Relaxed point defects in Cu3Ru4O12 (Im-3)

Each is one defect in a periodic cell, named by the atoms that it adds and removes. Nearby atoms may have rearranged, and its site needn't be the most stable one. Unless it was free, the lattice is the bulk crystal's, which may come from another functional.

One O vacancy (Cu12O47Ru16, net moment 27.8 μB), relaxed in r2SCAN:
75
Lattice="7.3406 7.3406 0 0 -7.3406 7.3406 7.3406 0 -7.3406" pbc="T T T"
O 11.024 2.38 -5.999
O 11.007 4.979 -5.981
Ru 9.25 1.833 -5.497
Ru 12.849 5.514 -5.512
O 7.341 -1.154 -5.138
O 8.686 3.637 -4.988
O 13.342 3.686 -4.984
Cu 7.341 0.144 -3.836
Cu 7.341 -3.668 -3.668
Cu 3.677 -0.008 -3.659
Cu 11.004 -0.008 -3.659
O 5.009 1.321 -3.668
O 9.672 1.321 -3.668
O 12.303 1.368 -3.664
Cu 7.341 3.643 -3.667
O 9.702 5.984 -3.673
O 12.334 5.98 -3.672
O 7.341 1.392 -2.455
O 8.71 3.678 -2.365
O 13.335 3.667 -2.351
O 7.341 -1.3 -2.334
Ru 5.534 -1.832 -1.842
Ru 9.147 -1.832 -1.842
Ru 5.507 1.843 -1.831
Ru 9.174 1.843 -1.831
Ru 12.846 1.83 -1.826
Ru 9.181 5.505 -1.837
O 11.019 2.363 -1.353
O 11.017 4.997 -1.36
O 2.334 -0.001 -1.319
O 5.059 0.006 -1.306
O 9.623 0.006 -1.306
O 12.347 -0.001 -1.319
O 6.045 -5.07 0.023
O 8.636 -5.07 0.023
Cu 3.672 -3.653 -0.015
Cu 7.341 -3.692 0.022
Cu 11.009 -3.653 -0.015
O 6.034 -2.33 0.002
O 8.647 -2.33 0.002
Cu 3.69 -0.012 -0.008
Cu 10.991 -0.012 -0.008
O 6.038 2.312 -0.003
O 8.643 2.312 -0.003
Cu 7.341 3.668 0.002
O 6.023 5.019 -0.006
O 8.658 5.019 -0.006
O 3.657 -4.96 1.341
O 2.325 0.001 1.291
O 5.032 -0.005 1.317
O 9.65 -0.005 1.317
O 12.356 0.001 1.291
O 3.675 -2.361 1.36
Ru 5.431 -5.507 1.843
Ru 1.833 -1.826 1.828
Ru 5.506 -1.844 1.837
Ru 9.175 -1.844 1.837
Ru 5.514 1.831 1.843
Ru 9.167 1.831 1.843
O 7.341 -1.327 2.332
O 7.341 1.306 2.328
O 1.339 -3.654 2.357
O 5.995 -3.704 2.353
O 2.378 -5.972 3.676
O 2.347 -1.361 3.669
O 4.979 -1.357 3.668
Cu 7.341 -0.008 3.675
O 1.346 -3.674 4.99
O 5.971 -3.662 4.975
O 7.341 -1.31 5.03
O 7.341 1.302 5.025
Ru 1.835 -5.511 5.515
Ru 5.501 -1.835 5.504
O 3.662 -4.977 5.988
O 3.664 -2.344 5.98
